Relaxed structures from a DFT study of Al in place of Hf paired with a vacancy of O at the 180° domain wall on (100) in polar orthorhombic (Pca21) HfO2

They can include metastable forms and reference structures, such as a clean host or a free molecule. Learned potentials proposed many of the starting structures, and made any amorphous part.

The defect with the wall at one place (AlHf63O127, charge +1), relaxed in r2SCAN+rVV10:
191
Lattice="5.0433 5.0175 0 -5.0433 5.0175 0 -0.0796 -0.0986 41.7542" pbc="T T T"
Hf -4.947 4.931 0.157
Hf 0.097 4.931 0.157
O -2.804 5.771 0.609
O 2.239 5.771 0.609
O -1.251 3.39 1.252
O -1.251 8.408 1.252
O 1.267 3.585 1.362
O 1.267 8.602 1.362
O -0.488 0.771 1.942
O -0.488 5.788 1.942
Hf -2.414 4.866 2.422
Hf 2.629 4.866 2.422
Hf 0.054 2.547 2.761
Hf 0.055 7.565 2.761
O -3.102 6.596 3.242
O 1.941 6.596 3.243
O -1.188 3.91 3.85
O 3.856 3.91 3.849
O -3.712 3.897 3.981
O 1.331 3.897 3.982
O -0.61 1.553 4.527
O -0.61 6.571 4.527
Hf -2.458 2.52 5.021
Hf -2.458 7.537 5.021
Hf 0.063 4.852 5.37
Hf 0.064 9.87 5.369
O -3.14 5.829 5.89
O 1.903 5.83 5.891
O -1.201 3.474 6.443
O -1.201 8.492 6.441
O 1.319 3.476 6.601
O 1.319 8.492 6.6
O -0.629 0.802 7.145
O -0.629 5.818 7.145
Hf -2.464 4.841 7.636
Hf 2.58 4.84 7.635
Hf 0.052 2.511 7.979
Hf 0.05 7.529 7.976
O -3.161 6.538 8.514
O 1.879 6.534 8.518
O -1.215 3.867 9.058
O 3.828 3.866 9.053
O -3.735 3.872 9.216
O 1.311 3.872 9.223
O -0.643 1.517 9.759
O -0.64 6.536 9.76
Hf -2.481 2.486 10.244
Hf -2.477 7.505 10.25
Hf 0.041 4.826 10.591
Hf 0.036 9.841 10.589
O -3.172 5.799 11.132
O 1.866 5.811 11.153
O -1.224 3.45 11.674
O -1.221 8.47 11.663
O 1.297 3.444 11.842
O 1.3 8.449 11.828
O -0.66 0.786 12.377
O -0.662 5.789 12.377
Hf -2.489 4.804 12.849
Hf 2.561 4.808 12.868
Hf 0.014 2.497 13.204
Hf 0.037 7.488 13.204
O -3.218 6.494 13.744
O 1.852 6.477 13.82
O -1.242 3.847 14.31
O 3.821 3.821 14.259
O -3.744 3.849 14.413
O 1.297 3.861 14.471
O -0.682 1.506 14.992
O -0.655 6.488 14.999
Hf -2.508 7.431 15.438
Hf -2.51 2.483 15.5
Hf 0.067 9.849 15.775
Hf 0.004 4.767 15.86
O -3.152 5.754 16.375
O 1.77 5.901 16.624
O -1.245 8.457 16.808
O -1.24 3.395 16.94
O 1.295 3.358 17.039
O 1.238 8.489 16.986
O -0.687 0.774 17.599
O -0.691 5.722 17.622
Hf 2.642 4.623 18.01
Hf -2.46 4.7 18.136
Hf -0.017 7.47 18.341
Hf 0.107 2.366 18.547
O -3.152 6.433 19.012
O -1.135 8.765 19.341
O 1.666 8.058 19.352
O -1.081 3.842 19.607
O 1.43 3.938 19.623
O -0.57 6.522 20.173
O -0.587 1.37 20.326
Hf -2.305 7.621 20.75
Hf -2.264 2.563 20.954
Hf 0.147 4.894 21.074
Al -4.854 5.153 21.508
O 1.949 5.872 21.478
O -3.143 5.934 21.579
O -1.094 8.785 22.021
O -1.1 3.632 22.228
O 1.42 3.552 22.248
O -3.699 3.678 22.164
O -0.489 5.955 22.836
O -0.476 0.942 22.987
Hf 2.651 4.974 23.333
Hf -2.394 5.012 23.356
Hf 0.164 7.697 23.632
Hf 0.219 2.695 23.735
O 2.215 6.86 23.954
O -2.737 6.851 24.06
O -1.232 3.877 24.812
O 3.814 3.891 24.764
O -3.756 4.239 24.776
O 1.299 4.251 24.8
O 0.282 6.829 25.504
O 0.35 1.816 25.57
Hf -2.649 2.659 25.927
Hf 2.445 2.662 25.971
Hf -0.068 -0.028 26.272
Hf -0.076 4.99 26.29
O 3.019 5.902 26.641
O -2.018 5.898 26.69
O 1.188 8.585 27.334
O 1.195 3.575 27.352
O -1.338 3.613 27.455
O -1.326 8.646 27.454
O 0.561 0.886 28.038
O 0.576 5.925 28.024
Hf -2.615 4.946 28.544
Hf 2.43 4.954 28.541
Hf -0.088 2.629 28.878
Hf -0.087 7.65 28.887
O -1.94 6.676 29.342
O 3.098 6.679 29.338
O -3.87 3.996 29.932
O 1.175 4.003 29.929
O -1.351 3.986 30.076
O 3.692 3.989 30.074
O 0.582 1.645 30.622
O 0.582 6.661 30.62
Hf 2.427 2.615 31.148
Hf -2.615 2.614 31.15
Hf -0.094 4.947 31.494
Hf 4.949 4.949 31.494
O -1.942 5.915 31.979
O 3.102 5.915 31.979
O 1.162 3.563 32.535
O 1.162 8.581 32.534
O -1.358 3.569 32.69
O -1.358 8.586 32.689
O 0.583 0.895 33.237
O 0.584 5.913 33.237
Hf -2.624 4.926 33.761
Hf 2.419 4.926 33.761
Hf -0.108 2.598 34.104
Hf -0.108 7.616 34.103
O -1.946 6.637 34.6
O 3.098 6.637 34.6
O -3.89 3.962 35.149
O 1.154 3.963 35.149
O -1.37 3.964 35.303
O 3.673 3.964 35.303
O 0.567 1.61 35.859
O 0.567 6.628 35.859
Hf -2.635 2.585 36.368
Hf 2.408 2.585 36.369
Hf -0.113 4.917 36.717
Hf 4.931 4.916 36.717
O -1.961 5.885 37.22
O 3.082 5.884 37.219
O 1.142 3.54 37.766
O 1.142 8.558 37.766
O -1.383 3.526 37.896
O -1.383 8.544 37.896
O 0.531 0.841 38.505
O 0.531 5.858 38.505
Hf -2.625 4.891 38.976
Hf 2.418 4.891 38.976
Hf -0.155 2.572 39.316
Hf -0.155 7.589 39.316
O -2.081 6.665 39.805
O 2.962 6.666 39.805
O -3.838 3.854 40.384
O 1.205 3.854 40.384
O -1.32 4.046 40.494
O 3.723 4.046 40.494
O 0.237 1.668 41.137
O 0.237 6.686 41.137
Hf -2.667 2.508 41.581
Hf 2.377 2.508 41.581

The defect with the wall at one place (AlHf63O127, charge +1), relaxed in r2SCAN+rVV10:
191
Lattice="5.0433 5.0175 0 -5.0433 5.0175 0 -0.0796 -0.0986 41.7542" pbc="T T T"
Hf -4.944 4.932 0.157
Hf 0.099 4.932 0.157
O -2.802 5.772 0.609
O 2.242 5.772 0.609
O -1.248 3.391 1.252
O -1.248 8.408 1.252
O 1.269 3.585 1.362
O 1.269 8.603 1.362
O -0.485 0.771 1.942
O -0.485 5.788 1.942
Hf -2.412 4.866 2.421
Hf 2.631 4.866 2.421
Hf 0.057 2.547 2.761
Hf 0.057 7.565 2.761
O -3.1 6.596 3.242
O 1.944 6.596 3.242
O -1.185 3.91 3.849
O 3.858 3.91 3.849
O -3.71 3.898 3.98
O 1.333 3.897 3.981
O -0.608 1.553 4.526
O -0.608 6.571 4.526
Hf -2.455 2.52 5.021
Hf -2.456 7.537 5.02
Hf 0.065 4.851 5.369
Hf 0.066 9.869 5.368
O -3.138 5.829 5.889
O 1.905 5.829 5.89
O -1.199 3.473 6.442
O -1.199 8.491 6.44
O 1.321 3.475 6.599
O 1.321 8.491 6.598
O -0.627 0.801 7.144
O -0.627 5.817 7.144
Hf -2.462 4.84 7.634
Hf 2.582 4.838 7.633
Hf 0.054 2.51 7.977
Hf 0.052 7.529 7.975
O -3.159 6.537 8.512
O 1.881 6.532 8.517
O -1.213 3.866 9.057
O 3.83 3.865 9.051
O -3.733 3.87 9.214
O 1.313 3.871 9.221
O -0.642 1.516 9.757
O -0.638 6.534 9.758
Hf -2.479 2.484 10.242
Hf -2.475 7.503 10.248
Hf 0.043 4.824 10.589
Hf 0.038 9.839 10.587
O -3.17 5.798 11.13
O 1.867 5.811 11.152
O -1.222 3.449 11.672
O -1.219 8.469 11.66
O 1.299 3.442 11.841
O 1.302 8.447 11.826
O -0.659 0.785 12.374
O -0.661 5.788 12.374
Hf -2.488 4.803 12.847
Hf 2.563 4.806 12.866
Hf 0.015 2.495 13.201
Hf 0.039 7.486 13.201
O -3.217 6.491 13.742
O 1.852 6.472 13.82
O -1.241 3.845 14.309
O 3.823 3.819 14.255
O -3.741 3.844 14.411
O 1.299 3.857 14.47
O -0.684 1.503 14.987
O -0.655 6.485 14.994
Hf -2.506 7.43 15.436
Hf -2.509 2.481 15.498
Hf 0.067 9.848 15.77
Hf 0.004 4.766 15.857
O -3.156 5.755 16.373
O 1.766 5.905 16.632
O -1.243 8.456 16.803
O -1.237 3.39 16.938
O 1.299 3.361 17.04
O 1.242 8.49 16.985
O -0.687 0.771 17.585
O -0.701 5.722 17.608
Hf 2.646 4.62 18.013
Hf -2.462 4.702 18.135
Hf -0.015 7.465 18.331
Hf 0.102 2.364 18.535
O -3.162 6.428 19.013
O -1.137 8.75 19.334
O 1.652 8.075 19.366
O -1.079 3.837 19.6
O 1.435 3.939 19.639
O -0.578 6.501 20.145
O -0.628 1.347 20.279
Hf -2.302 7.602 20.754
Hf -2.26 2.551 20.945
Hf 0.139 4.89 21.077
Al -4.879 5.156 21.491
O 1.903 5.901 21.522
O -3.188 5.947 21.586
O -1.086 8.774 22.002
O -1.103 3.619 22.225
O -3.686 3.682 22.21
O 1.418 3.556 22.284
O -0.622 6.016 22.772
O -0.581 0.991 22.896
Hf 2.654 4.945 23.343
Hf -2.406 5 23.368
Hf 0.148 7.675 23.654
Hf 0.154 2.674 23.767
O 2.01 6.733 24.096
O -3.044 6.719 24.194
O 3.904 3.977 24.702
O -3.666 4.042 24.841
O -1.14 4.021 24.767
O 1.39 4.059 24.865
O -0.453 1.712 25.54
O -0.417 6.736 25.485
Hf -2.411 2.631 25.959
Hf -2.379 7.649 25.974
Hf -4.872 4.949 26.296
Hf 0.152 4.964 26.301
O -2.737 5.8 26.666
O 2.259 5.81 26.657
O 1.284 3.387 27.406
O -1.244 3.71 27.413
O 1.279 8.406 27.405
O -1.232 8.755 27.399
O 0.314 0.782 28.148
O 0.281 5.801 28.158
Hf -2.626 4.94 28.57
Hf 2.402 4.943 28.563
Hf -0.079 2.619 28.893
Hf -0.08 7.644 28.904
O -2.032 6.723 29.297
O 3.011 6.714 29.294
O -3.86 4.021 29.969
O 1.181 4.022 29.966
O -1.342 3.972 30.075
O 3.699 3.978 30.069
O 0.552 1.671 30.651
O 0.554 6.689 30.652
Hf -2.619 2.621 31.156
Hf 2.421 2.622 31.155
Hf -0.096 4.947 31.499
Hf 4.948 4.949 31.499
O -1.957 5.909 31.964
O 3.087 5.908 31.965
O 1.163 3.562 32.55
O 1.164 8.579 32.551
O -1.357 3.572 32.692
O -1.357 8.589 32.69
O 0.575 0.892 33.246
O 0.575 5.909 33.246
Hf -2.626 4.928 33.763
Hf 2.417 4.928 33.763
Hf -0.106 2.602 34.108
Hf -0.106 7.62 34.107
O -1.949 6.642 34.597
O 3.094 6.642 34.597
O -3.887 3.967 35.156
O 1.156 3.967 35.156
O -1.368 3.967 35.305
O 3.675 3.967 35.304
O 0.566 1.615 35.863
O 0.566 6.632 35.863
Hf -2.634 2.588 36.37
Hf 2.41 2.588 36.37
Hf -0.11 4.918 36.719
Hf 4.933 4.918 36.719
O -1.96 5.886 37.22
O 3.083 5.886 37.22
O 1.145 3.541 37.769
O 1.144 8.559 37.77
O -1.381 3.528 37.897
O -1.381 8.545 37.897
O 0.533 0.841 38.508
O 0.533 5.859 38.508
Hf -2.623 4.892 38.977
Hf 2.42 4.892 38.977
Hf -0.152 2.573 39.317
Hf -0.152 7.591 39.317
O -2.078 6.667 39.805
O 2.965 6.667 39.805
O -3.835 3.856 40.386
O 1.208 3.856 40.386
O -1.318 4.047 40.495
O 3.725 4.047 40.495
O 0.24 1.669 41.138
O 0.24 6.687 41.138
Hf -2.664 2.509 41.581
Hf 2.379 2.509 41.581
